Relaxed structures from a DFT study of an ordered monolayer of the alkyne C20H38 (R-C≡CH → RCC* + ½ H2, R = octadecyl) on bare Cu(100)

They can include metastable forms, forms that only their symmetry keeps from distorting, and reference structures, such as a clean host or a free molecule. Many lattices were held, and may come from another functional. Learned potentials proposed many of the starting structures, and made any amorphous part.

A slab (40 C, 24 Cu and 74 H atoms), relaxed in rev-vdW-DF2 with the first 12 atoms held:
138
Lattice="2.5175 7.5525 0 -5.035 0 0 0 0 48" pbc="T T F"
Cu -3.776 1.259 1
Cu -1.259 1.259 1
Cu -1.259 3.776 1
Cu 1.259 3.776 1
Cu -1.259 6.294 1
Cu 1.259 6.294 1
Cu -2.518 0 2.78
Cu 0 0 2.78
Cu -2.518 2.518 2.78
Cu 0 2.518 2.78
Cu -2.517 5.035 2.78
Cu 0 5.035 2.78
Cu -3.77 1.253 4.612
Cu -3.765 3.795 4.615
Cu -1.255 3.794 4.633
Cu -1.252 6.268 4.618
Cu 1.24 6.288 4.601
Cu -1.266 1.258 4.696
Cu 0.006 2.48 6.448
Cu -2.506 0.032 6.491
Cu -0.048 0.014 6.461
Cu -2.446 2.519 6.495
Cu -2.521 5.074 6.521
Cu 0 4.982 6.614
C 1.178 3.752 7.594
C -1.442 6.433 7.594
C -0.311 6.399 8.224
C -3.203 3.022 8.412
H 1.422 5.863 9.34
C 0.411 6.274 9.509
H -1.908 1.831 9.595
C -2.788 2.488 9.714
H -4.187 0.83 9.901
H 0.558 7.279 9.948
H -0.557 4.414 9.969
H -2.458 3.342 10.338
C -3.903 1.736 10.469
H 0.232 2.376 10.511
C -0.395 5.386 10.469
H -1.398 5.836 10.599
H 1.202 4.617 11.724
H -2.522 0.779 11.835
C 0.246 5.164 11.838
C -3.449 1.383 11.885
H -2.256 7.25 12.209
H -0.958 3.427 12.29
H 0.503 6.137 12.299
H -3.168 2.316 12.414
C -4.488 0.637 12.721
H -0.377 1.242 12.788
C -0.691 4.391 12.767
H -1.642 4.952 12.86
C -3.985 0.321 14.131
H 0.79 3.522 14.09
H -0.546 7.262 14.061
C -0.141 4.116 14.165
H -2.795 6.208 14.51
H -3.682 1.264 14.628
H -1.452 2.439 14.552
H 0.145 5.071 14.647
C -2.487 7.148 15.007
H -0.888 0.21 15.089
C -1.149 3.381 15.05
H -2.07 3.991 15.129
H -1.051 6.21 16.327
H 0.279 2.445 16.381
C -1.964 6.832 16.409
C -0.636 3.065 16.453
H -1.99 1.417 16.814
H -3.305 5.181 16.798
H -4.163 0.219 16.902
H -0.327 4.004 16.953
C -1.669 2.348 17.321
C -2.984 6.117 17.294
H -2.577 2.977 17.401
H 1.14 6.741 17.381
H -0.257 1.381 18.645
H -1.55 5.165 18.607
C -1.163 2.012 18.723
C -2.459 5.792 18.693
H -2.528 0.373 19.086
H 1.226 4.146 19.077
H -0.84 2.943 19.228
H -2.135 6.727 19.189
C -2.201 1.303 19.591
C 1.552 5.08 19.576
H -3.105 1.937 19.672
H 0.644 5.708 19.665
H -0.785 0.335 20.909
H -2.053 4.118 20.885
C -1.69 0.968 20.991
C -2.959 4.748 20.973
H 0.723 3.105 21.359
H -0.534 6.881 21.367
H -1.363 1.899 21.493
H -2.63 5.681 21.472
C -2.723 0.261 21.867
C 1.05 4.039 21.857
H 0.144 4.669 21.944
H -3.628 0.894 21.951
H -2.552 3.082 23.167
H 1.222 6.855 23.178
C -3.46 3.711 23.254
C 0.314 7.483 23.265
H 0.23 2.062 23.65
H -1.032 5.835 23.656
H -1.877 0.864 23.763
H -3.133 4.645 23.751
C 0.553 3 24.141
C -0.71 6.773 24.149
H -0.357 3.626 24.226
H -1.619 7.398 24.233
H -3.037 2.067 25.452
C -3.952 2.685 25.54
H 0.735 5.837 25.459
C -0.18 6.455 25.547
H -0.236 1.019 25.947
H -3.635 3.625 26.03
H -1.501 4.791 25.953
H 0.137 7.395 26.038
C 0.073 1.965 26.433
C -1.191 5.736 26.439
H -0.846 2.576 26.518
H -2.11 6.348 26.522
H -3.494 1.066 27.736
H 0.275 4.837 27.744
C -4.423 1.658 27.832
C -0.653 5.43 27.838
H -1.963 3.736 28.246
H 1.822 7.515 28.24
H -4.131 2.604 28.325
H -0.361 6.376 28.331
C -0.386 0.909 28.712
C -1.654 4.682 28.718
H -1.296 1.507 28.881
H -2.563 5.282 28.885
H 0.042 0.666 29.698
H -1.227 4.44 29.704

A slab (40 C, 24 Cu and 74 H atoms), relaxed in rev-vdW-DF2 with the first 12 atoms held:
138
Lattice="2.5175 7.5525 0 -5.035 0 0 0 0 48" pbc="T T F"
Cu -3.776 1.259 1
Cu -1.259 1.259 1
Cu -1.259 3.776 1
Cu 1.259 3.776 1
Cu -1.259 6.294 1
Cu 1.259 6.294 1
Cu -2.518 0 2.78
Cu 0 0 2.78
Cu -2.518 2.518 2.78
Cu 0 2.518 2.78
Cu -2.517 5.035 2.78
Cu 0 5.035 2.78
Cu -3.771 1.234 4.618
Cu -1.278 1.253 4.599
Cu -3.77 3.77 4.612
Cu -1.254 6.31 4.632
Cu 1.27 6.31 4.613
Cu -1.266 3.776 4.695
Cu 0.006 4.996 6.448
Cu -0.007 0.037 6.519
Cu -0.052 2.532 6.458
Cu -2.508 2.55 6.494
Cu -2.443 5.036 6.494
Cu -0.001 7.5 6.604
C -3.964 1.395 7.585
C 1.187 6.28 7.586
C -2.835 1.365 8.221
C 1.8 5.511 8.401
H -1.123 0.799 9.355
C -2.134 1.215 9.515
H -1.98 4.291 9.597
C -2.853 4.957 9.705
H 0.765 3.311 9.854
H -0.605 6.905 9.924
H -1.988 2.211 9.975
H -2.525 5.802 10.343
C -2.966 0.316 10.442
C 1.045 4.212 10.433
H 0.151 4.859 10.46
H -3.969 0.77 10.555
H 1.108 7.068 11.728
C -2.361 0.073 11.823
H -2.642 3.239 11.821
C -3.567 3.847 11.857
H 0.131 2.163 12.14
H -1.077 5.898 12.229
H -2.104 1.039 12.3
H -3.294 4.774 12.398
C 0.41 3.097 12.666
H -0.513 3.705 12.722
C -0.812 6.854 12.722
H -1.758 7.425 12.797
H -3.225 2.155 14.021
C 0.888 2.766 14.082
H 0.632 5.963 14.069
C -0.298 6.56 14.129
H -0.443 1.095 14.428
H -1.622 4.883 14.469
H 1.183 3.704 14.593
H -0.02 7.508 14.629
C -0.145 2.032 14.937
H -1.065 2.645 15.009
C -1.328 5.819 14.982
H -2.25 6.429 15.048
H -3.759 1.091 16.27
C 0.359 1.707 16.344
H 0.075 4.872 16.33
C -0.842 5.49 16.392
H -0.977 0.044 16.706
H -2.196 3.834 16.721
H 0.666 2.644 16.849
H -0.542 6.424 16.905
C -0.669 0.98 17.212
C -1.887 4.764 17.239
H -1.585 1.597 17.29
H -2.798 5.388 17.31
H -4.281 0.028 18.537
C -0.159 0.65 18.616
H -0.485 3.796 18.572
C -1.396 4.422 18.645
H -2.753 2.772 18.989
H 1.011 6.549 18.98
H 0.156 1.585 19.12
H -1.083 5.352 19.158
C -2.437 3.701 19.501
C 1.328 7.482 19.486
H -2.1 0.554 19.568
H -3.346 4.329 19.58
H -1.021 2.736 20.822
H -2.281 6.526 20.804
C -1.932 3.362 20.903
C 1.841 7.148 20.887
H -3.278 1.707 21.268
H 0.5 5.49 21.257
H -0.36 0.529 21.392
H -1.613 4.293 21.411
C -2.963 2.642 21.772
C 0.815 6.426 21.759
H -0.098 7.047 21.842
H -3.874 3.265 21.853
H -1.532 1.694 23.089
H -2.788 5.48 23.077
C -2.446 2.314 23.172
C 1.333 6.099 23.16
H 0.002 4.435 23.545
H -3.779 0.653 23.558
H -2.13 3.251 23.672
H 1.647 7.035 23.661
C 0.313 5.376 24.04
C -3.467 1.594 24.052
H 0.653 2.211 24.134
H -0.604 5.992 24.122
H -2.019 0.67 25.367
H -3.274 4.452 25.354
C 0.841 5.062 25.44
C -2.938 1.281 25.452
H -0.466 3.385 25.845
H -2.629 2.223 25.944
H 1.149 6.004 25.932
H -1.728 7.157 25.857
C -3.945 0.554 26.343
C -0.165 4.334 26.331
H 0.166 1.158 26.423
H -1.09 4.937 26.412
H -3.729 3.448 27.637
C -3.407 0.256 27.743
C 0.374 4.034 27.73
H 0.042 7.221 27.651
H -0.924 2.332 28.142
H -3.121 1.205 28.233
H 0.659 4.983 28.221
H -2.189 6.106 28.155
C -0.62 3.281 28.612
C -1.886 7.056 28.625
H -0.282 0.098 28.789
H -1.533 3.874 28.781
H -0.19 3.042 29.598
H -1.458 6.82 29.611

A slab (40 C, 24 Cu and 74 H atoms), relaxed in rev-vdW-DF2 with the first 12 atoms held:
138
Lattice="5.035 0 0 0 7.5525 0 0 0 48" pbc="T T F"
Cu 1.259 1.259 1
Cu 3.776 1.259 1
Cu 1.259 3.776 1
Cu 3.776 3.776 1
Cu 1.259 6.294 1
Cu 3.776 6.294 1
Cu 0 0 2.78
Cu 2.518 0 2.78
Cu 0 2.518 2.78
Cu 2.518 2.518 2.78
Cu 0 5.035 2.78
Cu 2.518 5.035 2.78
Cu 1.257 1.229 4.632
Cu 3.772 1.277 4.635
Cu 1.266 3.809 4.586
Cu 3.807 3.797 4.608
Cu 1.229 6.271 4.647
Cu 3.76 6.27 4.605
Cu 0.032 2.493 6.403
Cu 2.571 2.513 6.415
Cu 2.425 0.027 6.459
Cu 4.985 0.018 6.451
Cu 2.513 5.014 6.507
Cu 5.009 5.082 6.728
C 1.472 3.711 7.597
C 3.784 6.282 7.667
C 0.39 3.622 8.28
C 3.143 7.121 8.384
H 3.513 3.086 8.956
H 2.285 1.269 9.305
C 4.533 3.2 9.366
C 2.682 0.276 9.585
H 4.859 2.183 9.67
H 0.708 6.951 9.787
H 3.562 0.461 10.234
H 4.11 5.103 10.305
C 1.615 7.081 10.405
C 4.44 4.095 10.609
H 1.977 6.063 10.642
H 2.473 3.344 11.055
H 0.396 4.207 11.084
H 0.938 1.312 11.434
C 3.44 3.467 11.58
C 1.307 0.299 11.693
H 3.776 2.44 11.825
H 4.383 7.011 12.09
H 2.252 0.467 12.248
C 0.305 7.171 12.623
H 2.855 5.255 12.654
C 3.211 4.232 12.878
H 0.673 6.159 12.882
H 1.25 3.396 13.246
H 4.17 4.358 13.416
H 4.719 1.423 13.652
C 2.205 3.53 13.79
C 0.049 0.409 13.909
H 2.566 2.507 14.011
H 3.127 7.142 14.328
H 1.01 0.566 14.439
H 1.581 5.293 14.878
C 4.09 7.289 14.855
C 1.946 4.271 15.098
H 4.451 6.271 15.1
H 5.025 3.423 15.471
H 2.902 4.408 15.64
H 3.476 1.525 15.914
C 0.947 3.565 16.011
C 3.843 0.508 16.153
H 1.314 2.544 16.237
H 1.887 7.226 16.558
H 4.804 0.655 16.682
H 0.323 5.334 17.088
C 2.849 7.369 17.088
C 0.689 4.314 17.316
H 3.214 6.348 17.317
H 3.77 3.47 17.706
H 1.648 4.457 17.852
H 2.232 1.588 18.171
C 4.73 3.614 18.239
C 2.6 0.568 18.396
H 0.064 2.595 18.468
H 0.646 7.278 18.794
H 3.561 0.71 18.927
H 4.113 5.388 19.314
C 1.609 7.417 19.324
C 4.481 4.369 19.544
H 1.976 6.395 19.544
H 2.528 3.529 19.945
H 0.407 4.513 20.074
H 0.997 1.63 20.421
C 3.492 3.669 20.473
C 1.363 0.607 20.638
H 3.859 2.649 20.698
H 4.442 7.321 21.037
H 2.326 0.744 21.168
H 2.882 5.441 21.559
C 0.372 7.454 21.565
C 3.249 4.42 21.782
H 0.736 6.43 21.779
H 1.297 3.58 22.186
H 4.213 4.56 22.309
H 4.801 1.663 22.671
C 2.262 3.717 22.711
C 0.133 0.639 22.883
H 2.629 2.695 22.929
H 3.217 7.346 23.29
H 1.099 0.774 23.408
H 1.655 5.48 23.815
C 4.182 7.485 23.814
C 2.024 4.458 24.027
H 4.551 6.464 24.033
H 0.069 3.625 24.43
H 2.989 4.593 24.553
H 3.573 1.699 24.907
C 1.04 3.742 24.951
C 3.944 0.679 25.128
H 1.4 2.711 25.137
H 2 7.377 25.545
H 4.911 0.821 25.647
H 0.459 5.479 26.11
C 2.963 7.532 26.069
C 0.814 4.445 26.29
H 3.338 6.517 26.305
H 3.888 3.625 26.654
H 1.78 4.549 26.821
H 2.341 1.757 27.131
C 4.853 3.711 27.186
H 0.167 2.673 27.338
C 2.711 0.743 27.371
H 0.75 7.439 27.799
H 3.67 0.892 27.901
C 1.721 0.041 28.298
H 4.272 5.411 28.43
C 4.636 4.376 28.544
H 2.092 6.601 28.602
H 3.898 3.825 29.149
H 0.54 4.42 29.12
H 1.538 0.625 29.215

A slab (40 C, 28 Cu and 74 H atoms), relaxed in rev-vdW-DF2 with the first 14 atoms held:
142
Lattice="-7.5525 2.5175 0 -2.5175 -5.035 0 0 0 48" pbc="T T F"
Cu -3.776 -3.776 1
Cu -8.811 -1.259 1
Cu -6.294 -1.259 1
Cu -3.776 -1.259 1
Cu -1.259 -1.259 1
Cu -6.294 1.259 1
Cu -3.776 1.259 1
Cu -7.553 -2.517 2.78
Cu -5.035 -2.518 2.78
Cu -2.518 -2.518 2.78
Cu -7.553 0 2.78
Cu -5.035 0 2.78
Cu -2.518 0 2.78
Cu 0 0 2.78
Cu -6.301 -1.265 4.603
Cu -3.746 -1.269 4.593
Cu -8.826 -1.245 4.581
Cu -6.282 -3.755 4.661
Cu -3.784 -3.77 4.663
Cu -1.256 -1.256 4.673
Cu -6.303 1.225 4.657
Cu -7.528 -2.585 6.43
Cu -5.02 -2.466 6.492
Cu -7.543 -0.005 6.474
Cu -5.065 -0.004 6.466
Cu -2.501 0.075 6.493
Cu -7.552 2.51 6.472
Cu -2.532 -2.571 6.646
C -8.879 -1.268 7.629
C -3.944 -1.152 7.64
C -7.847 -1.63 8.291
C -2.83 -1.046 8.278
H -6.008 -2.366 9.025
H -0.882 -1.289 9.02
C -6.954 -1.945 9.414
C -1.887 -1.049 9.41
H -4.071 -3.941 9.541
H -6.261 0.086 9.666
H -7.426 -2.748 10.017
H -2.164 -1.884 10.085
C -1.779 0.254 10.226
C -6.633 -0.737 10.306
H -9.777 -2.577 10.719
H -2.744 0.481 10.716
H -7.559 -0.377 10.789
H -4.648 -1.379 10.852
C -0.661 0.092 11.262
C -5.588 -1.089 11.361
H -2.822 -2.852 11.727
H -0.832 -0.846 11.829
H -5.007 0.955 11.778
H -5.918 -1.984 11.926
C -3.005 -3.802 12.264
C -5.316 0.051 12.341
H -8.477 -1.738 12.654
H -3.943 -3.651 12.831
H -3.304 -0.555 12.857
H -6.256 0.326 12.857
C -9.403 -1.554 13.235
C -4.245 -0.288 13.376
H -1.35 -2.018 13.712
H -6.2 -3.28 13.812
H -9.605 -2.499 13.779
H -4.548 -1.199 13.93
C -1.591 -2.956 14.249
C -3.974 0.841 14.367
H -7.091 -1.004 14.656
H -2.518 -2.747 14.817
H -1.956 0.225 14.846
H -4.91 1.1 14.899
C -8.012 -0.769 15.226
C -2.885 0.498 15.382
H -7.438 1.268 15.683
H -4.814 -2.498 15.806
H -8.267 -1.698 15.775
H -3.183 -0.41 15.944
C -7.715 0.345 16.231
C -5.103 -3.409 16.368
H -5.682 -0.269 16.665
H -3.078 -4.032 16.811
H -1.086 -1.924 16.789
H -6.027 -3.141 16.916
C -6.603 -0.007 17.221
C -3.999 -3.761 17.364
H -8.523 -3.009 17.665
H -3.399 -1.726 17.791
H -6.886 -0.924 17.776
H -1.772 0.364 17.924
C -6.292 1.11 18.219
C -3.685 -2.639 18.351
H -4.264 0.485 18.656
H -1.656 -3.261 18.779
H -7.213 1.373 18.776
H -4.603 -2.371 18.909
C -5.184 0.752 19.211
C -2.574 -2.995 19.338
H -7.097 -2.251 19.651
H -1.973 -0.962 19.772
H -5.472 -0.161 19.767
H -2.86 -3.908 19.896
C -7.386 -3.165 20.207
C -2.258 -1.876 20.33
H -5.359 -3.791 20.645
H -8.306 -2.898 20.762
H -7.779 0.026 20.757
H -3.177 -1.611 20.888
C -6.28 -3.524 21.199
C -1.147 -2.233 21.316
H -5.678 -1.492 21.641
H -0.563 -0.199 21.765
H -4.052 0.597 21.754
H -8.982 -0.635 21.868
C -5.967 -2.407 22.195
C -0.842 -1.119 22.316
H -3.936 -3.018 22.635
H -6.889 -2.142 22.749
H -6.354 0.812 22.745
H -1.764 -0.865 22.874
C -4.862 -2.766 23.189
C -7.282 1.045 23.303
H -5.146 -3.69 23.731
H -4.284 -0.734 23.659
H -9.272 -1.949 23.783
H -7.552 0.113 23.838
C -4.565 -1.659 24.2
C -7.003 2.15 24.321
H -2.538 -2.27 24.637
H -4.953 1.6 24.731
H -5.491 -1.411 24.756
H -0.376 -0.15 24.888
C -3.46 -2.018 25.194
C -5.876 1.818 25.299
H -3.744 -2.939 25.736
H -2.864 0.024 25.686
H -7.86 -1.158 25.795
H -6.125 0.886 25.839
C -3.166 -0.905 26.199
C -8.128 -2.098 26.306
H -4.057 -0.67 26.805
H -9.022 -1.894 26.919
H -2.354 -1.186 26.888
H -7.302 -2.354 26.99

A slab (40 C, 28 Cu and 74 H atoms), relaxed in rev-vdW-DF2 with the first 14 atoms held:
142
Lattice="-7.5525 2.5175 0 -2.5175 -5.035 0 0 0 48" pbc="T T F"
Cu -3.776 -3.776 1
Cu -8.811 -1.259 1
Cu -6.294 -1.259 1
Cu -3.776 -1.259 1
Cu -1.259 -1.259 1
Cu -6.294 1.259 1
Cu -3.776 1.259 1
Cu -7.553 -2.517 2.78
Cu -5.035 -2.518 2.78
Cu -2.518 -2.518 2.78
Cu -7.553 0 2.78
Cu -5.035 0 2.78
Cu -2.518 0 2.78
Cu 0 0 2.78
Cu -6.315 -3.755 4.577
Cu -3.771 -3.783 4.625
Cu -8.791 -1.261 4.597
Cu -3.786 -1.308 4.632
Cu -6.304 -1.252 4.672
Cu -1.242 -1.23 4.662
Cu -6.287 1.254 4.675
Cu -2.503 -0.032 6.423
Cu -2.51 -4.979 6.495
Cu -5.054 -2.538 6.46
Cu -2.567 -2.48 6.473
Cu -4.999 -0.05 6.466
Cu -7.504 0.049 6.494
Cu -7.635 -2.542 6.702
C -3.756 0.996 7.588
C -8.843 -1.257 7.677
C -8.837 -0.09 8.227
C -6.175 -2.957 8.275
H -1.272 -0.584 8.863
H -5.727 -1.142 9.235
C -1.233 -1.594 9.311
C -5.981 -2.182 9.501
H -6.642 0.788 9.536
H -3.988 -2.975 9.812
H -2.146 -1.689 9.932
H -6.945 -2.135 10.047
C -7.53 0.8 10.195
C -4.887 -2.753 10.416
H -9.696 -2.159 10.704
H -7.557 -0.174 10.715
H -5.222 -3.716 10.846
H -4.215 -0.806 11.035
C -7.366 1.918 11.229
C -4.559 -1.745 11.515
H -5.292 1.421 11.613
H -0.752 -0.463 11.801
H -2.588 -2.512 11.988
H -5.488 -1.48 12.057
C -6.215 1.61 12.197
C -3.51 -2.207 12.52
H -8.185 -1.397 12.743
H -6.435 0.656 12.716
H -3.867 -3.115 13.046
H -2.864 -0.201 12.994
C -8.448 -2.348 13.248
C -3.176 -1.116 13.536
H -6.41 -2.979 13.641
H -9.371 -2.137 13.822
H -1.164 -1.775 13.977
H -4.096 -0.836 14.087
C -7.325 -2.738 14.218
C -2.086 -1.506 14.529
H -6.702 -0.73 14.742
H -5.089 1.359 14.738
H -3.998 -4.518 14.992
H -2.39 -2.425 15.07
C -6.998 -1.664 15.261
C -1.771 -0.403 15.537
H -4.973 -2.326 15.679
H -7.915 -1.413 15.829
H -7.296 1.484 15.957
H -2.69 -0.143 16.097
C -5.891 -2.065 16.243
C -0.663 -0.777 16.519
H -5.265 -0.052 16.741
H -6.19 -2.992 16.772
H -2.582 -3.788 16.988
H -0.95 -1.701 17.061
C -5.563 -0.979 17.272
C -2.868 -4.711 17.53
H -3.54 -1.631 17.705
H -6.482 -0.719 17.834
H -8.392 -2.824 17.949
H -3.788 -4.456 18.091
C -4.46 -1.368 18.262
C -9.312 -2.568 18.511
H -3.847 0.653 18.742
H -4.759 -2.29 18.799
H -8.714 -0.543 18.98
H -7.082 1.543 19.052
C -4.14 -0.271 19.281
C -9.001 -1.466 19.522
H -2.114 -0.907 19.715
H -5.06 -0.011 19.84
H -6.973 -2.095 19.95
H -2.37 -3.728 20.081
C -3.035 -0.646 20.271
C -7.894 -1.837 20.508
H -4.949 -3.654 20.737
H -3.328 -1.566 20.816
H -7.301 0.191 20.969
H -8.183 -2.758 21.052
C -2.722 0.46 21.282
C -7.587 -0.73 21.515
H -0.695 -0.166 21.727
H -3.644 0.721 21.837
H -5.558 -1.347 21.953
H -8.511 -0.474 22.07
C -1.619 0.097 22.278
C -6.483 -1.093 22.506
H -3.53 -2.91 22.722
H -1.911 -0.819 22.828
H -5.895 0.937 22.964
H -6.77 -2.014 23.051
C -3.834 -3.821 23.277
C -6.186 0.018 23.512
H -4.764 -3.547 23.812
H -9.37 -1.935 23.767
H -4.162 -0.6 23.969
H -7.114 0.277 24.057
C -2.748 -4.171 24.297
C -5.089 -0.337 24.515
H -2.137 -2.138 24.697
H -7.037 -3.335 24.947
H -0.536 -0.036 24.867
H -5.38 -1.25 25.071
C -2.454 -3.03 25.272
C -4.793 0.787 25.508
H -3.39 -2.74 25.782
H -7.986 -1.127 25.833
H -2.74 0.208 25.976
H -5.719 1.038 26.058
C -8.941 -0.854 26.312
C -3.682 0.443 26.5
H -9.255 -1.71 26.933
H -8.748 -0.004 26.985
H -3.95 -0.437 27.107
H -6.001 -3.756 27.19

A slab (40 C, 28 Cu and 74 H atoms), relaxed in rev-vdW-DF2 with the first 14 atoms held:
142
Lattice="-7.5525 2.5175 0 -2.5175 -5.035 0 0 0 48" pbc="T T F"
Cu -3.776 -3.776 1
Cu -8.811 -1.259 1
Cu -6.294 -1.259 1
Cu -3.776 -1.259 1
Cu -1.259 -1.259 1
Cu -6.294 1.259 1
Cu -3.776 1.259 1
Cu -7.553 -2.517 2.78
Cu -5.035 -2.518 2.78
Cu -2.518 -2.518 2.78
Cu -7.553 0 2.78
Cu -5.035 0 2.78
Cu -2.518 0 2.78
Cu 0 0 2.78
Cu -3.774 -3.762 4.644
Cu -1.27 -1.255 4.581
Cu -3.757 1.243 4.591
Cu -6.303 1.252 4.619
Cu -8.813 -1.282 4.663
Cu -3.784 -1.26 4.659
Cu -6.291 -1.234 4.677
Cu -2.53 -5.019 6.456
Cu -7.59 -2.526 6.458
Cu -5.026 -2.493 6.475
Cu -2.531 -2.52 6.471
Cu -7.513 -0.042 6.494
Cu -5.022 0.004 6.502
Cu -2.507 -0.014 6.606
C -1.297 -1.175 7.611
C -3.987 1.18 7.653
C -5.638 -3.219 8.347
C -8.225 0.541 8.385
H -4.554 -1.724 9.381
H -3.179 -3.811 9.577
C -5.043 -2.695 9.586
H -7.71 -1.087 9.646
H -5.666 0.323 9.573
C -7.814 0.014 9.694
H -6.566 1.732 10.144
C -6.504 0.63 10.224
C -4.019 -3.619 10.27
H -5.87 -2.5 10.298
H -8.625 0.233 10.416
H -1.965 0.434 10.484
H -3.075 -1.976 11.295
C -3.536 -2.952 11.557
H -4.09 0.28 11.643
C -6.256 0.224 11.676
H -9.228 -1.535 11.792
H -6.309 -0.879 11.766
H -7.368 -3.23 12.134
H -4.414 -2.702 12.184
C -4.921 0.703 12.242
H -7.076 0.617 12.308
C -2.548 -3.752 12.403
H -3.022 -4.694 12.746
H -1.637 -1.987 13.237
C -2.081 -2.934 13.606
C -4.741 0.332 13.715
H -4.813 -0.768 13.827
H -2.576 0.348 13.787
H -7.741 -1.424 13.937
H -5.848 -3.125 14.152
H -2.964 -2.634 14.203
H -5.584 0.755 14.297
C -3.425 0.818 14.321
C -8.624 -1.105 14.523
H -9.068 -2.03 14.943
H -7.744 0.736 15.219
C -8.183 -0.183 15.659
C -3.304 0.541 15.82
H -3.659 -4.489 15.957
H -3.389 -0.549 16.005
H -6.283 -1.135 16.095
H -4.409 -2.898 16.169
H -1.526 -2.365 16.219
H -4.161 1.009 16.343
C -4.519 -3.971 16.426
C -7.183 -0.79 16.64
H -7.624 -1.692 17.11
H -6.334 1.101 17.242
C -6.78 0.208 17.725
C -4.439 -4.12 17.945
H -2.28 -4.115 18.123
H -3.023 -2.508 18.199
H -2.021 -0.154 18.22
H -7.692 0.57 18.239
H -4.889 -0.708 18.267
H -5.303 -3.602 18.405
C -3.145 -3.558 18.535
C -5.804 -0.335 18.768
H -6.255 -1.21 19.277
H -4.977 1.592 19.289
C -5.428 0.721 19.807
C -3.097 -3.596 20.062
H -1.656 -1.996 20.251
H -8.494 -1.1 20.273
H -6.351 1.101 20.288
H -3.226 -4.641 20.41
H -3.542 -0.158 20.419
H -3.959 -3.03 20.466
C -1.803 -3.024 20.64
C -4.467 0.23 20.889
H -6.174 -2.856 21.355
H -4.922 -0.628 21.424
C -4.111 1.324 21.895
C -1.782 -2.986 22.167
H -7.879 1.124 22.326
H -7.56 -3.32 22.352
H -7.182 -0.503 22.409
H -2.642 -2.388 22.528
H -9.486 -1.493 22.563
H -2.23 0.471 22.553
C -8.042 0.11 22.745
C -3.162 0.867 23.003
H -4.87 -2.211 23.441
H -3.622 0.021 23.552
C -5.337 -3.053 23.991
C -8.044 0.194 24.271
H -6.273 -2.65 24.423
H -6.576 1.776 24.417
H -5.896 0.146 24.539
H -1.35 -1.706 24.599
H -3.467 -3.893 24.692
H -8.216 -0.818 24.692
C -6.755 0.772 24.853
C -4.408 -3.496 25.121
H -3.605 -1.54 25.56
H -2.356 0.696 25.669
C -4.08 -2.375 26.109
C -6.771 0.884 26.378
H -7.793 -2.57 26.538
H -5.023 -1.971 26.524
H -4.611 0.821 26.686
H -7.625 1.516 26.686
H -6.957 -0.115 26.816
H -2.212 -3.218 26.857
C -5.473 1.458 26.946
C -3.168 -2.829 27.247
H -3.641 -3.634 27.834
H -2.936 -2.003 27.938
H -5.51 1.545 28.043

A slab (20 C, 16 Cu and 37 H atoms), relaxed in rev-vdW-DF2 with the first 8 atoms held:
73
Lattice="5.035 0 0 0 5.035 0 0 0 48" pbc="T T F"
Cu 1.259 1.259 1
Cu 3.776 1.259 1
Cu 1.259 3.776 1
Cu 3.776 3.776 1
Cu 0 0 2.78
Cu 2.518 0 2.78
Cu 0 2.518 2.78
Cu 2.518 2.518 2.78
Cu 1.264 1.26 4.576
Cu 3.77 1.26 4.595
Cu 1.262 3.777 4.625
Cu 3.779 3.777 4.706
Cu 5.029 0.006 6.474
Cu 2.536 2.541 6.484
Cu 5.031 2.527 6.479
Cu 2.532 5.012 6.479
C 1.102 1.277 7.572
C 2.237 1.236 8.193
H 4.03 3.096 9.064
H 3.97 0.578 9.216
C 3.071 1.19 9.412
C 3.53 2.574 9.904
H 2.496 0.679 10.21
H 2.647 3.184 10.173
H 0.314 1.819 10.778
H 0.479 4.329 10.763
C 4.492 2.45 11.084
C 5.015 3.791 11.595
H 4 1.909 11.917
H 4.164 4.43 11.903
H 1.968 0.499 12.492
H 1.808 3.01 12.455
C 0.952 3.642 12.766
C 1.475 4.97 13.31
H 0.622 0.563 13.633
H 0.454 3.085 13.585
H 3.308 4.177 14.147
H 3.475 1.659 14.205
C 2.455 4.804 14.471
C 2.981 1.094 15.021
H 2.129 1.723 15.345
H 1.963 4.239 15.287
H 4.807 0.289 15.862
H 4.998 2.805 15.908
C 3.96 0.926 16.183
C 4.497 2.249 16.726
H 3.463 0.37 17.003
H 3.65 2.888 17.044
H 1.282 1.437 17.572
H 1.475 3.956 17.623
C 0.436 2.077 17.892
C 0.976 3.397 18.439
H 4.969 1.521 18.708
H 0.132 4.035 18.765
H 3.001 0.059 19.346
H 2.799 2.579 19.274
C 1.954 3.215 19.601
C 2.496 4.532 20.157
H 1.455 2.654 20.415
H 1.651 0.135 20.48
H 4.318 3.716 20.993
H 4.495 1.2 21.099
C 3.467 4.343 21.323
C 3.995 0.619 21.9
H 2.965 3.767 22.127
H 3.143 1.243 22.234
H 0.789 4.848 22.727
H 0.944 2.349 22.876
C 4.967 0.425 23.065
C 0.437 1.744 23.646
H 4.469 4.872 23.857
H 4.637 2.348 24.038
H 1.151 1.582 24.469
